Relaxed crystal structures

La5CuAg4 (P4/mmm), relaxed in r2SCAN:
{"group": "P4/mmm", "cell": {"a": 3.781, "c": 18.917}, "sites": [["La", "1a", 0, 0, 0], ["La", "2g", 0, 0, 0.2037], ["La", "2g", 0, 0, 0.4092], ["Cu", "1d", 0.5, 0.5, 0.5], ["Ag", "2h", 0.5, 0.5, 0.1016], ["Ag", "2h", 0.5, 0.5, 0.3052]]}

LaNiAg (Pnma), relaxed in r2SCAN:
{"group": "Pnma", "cell": {"a": 7.102, "b": 4.102, "c": 8.521}, "sites": [["La", "4c", 0.0458, 0.25, 0.6855], ["Ag", "4c", 0.1319, 0.25, 0.0558], ["Ni", "4c", 0.7482, 0.25, 0.1303]]}

La2Ni2Ag (Cmmm), relaxed in r2SCAN:
{"group": "Cmmm", "cell": {"a": 4.017, "b": 14.146, "c": 3.864}, "sites": [["La", "4i", 0, 0.1343, 0], ["Ni", "4j", 0, 0.3002, 0.5], ["Ag", "2c", 0.5, 0, 0.5]]}

La3Mg2Ag3In (Amm2), relaxed in r2SCAN:
{"group": "Amm2", "cell": {"a": 4.492, "b": 13.354, "c": 7.819}, "sites": [["La", "2a", 0, 0, 0], ["La", "4d", 0, 0.2039, 0.3639], ["Mg", "4e", 0.5, 0.1173, 0.6906], ["Ag", "2a", 0, 0, 0.5851], ["Ag", "4e", 0.5, 0.1682, 0.0695], ["In", "2b", 0.5, 0, 0.3374]]}

LaAgSi2 (Cmcm), relaxed in PBEsol:
{"group": "Cmcm", "cell": {"a": 4.28, "b": 17.433, "c": 4.235}, "sites": [["La", "4c", 0, 0.0987, 0.25], ["Ag", "4c", 0, 0.7519, 0.25], ["Si", "4c", 0, 0.3333, 0.25], ["Si", "4c", 0, 0.4672, 0.25]]}
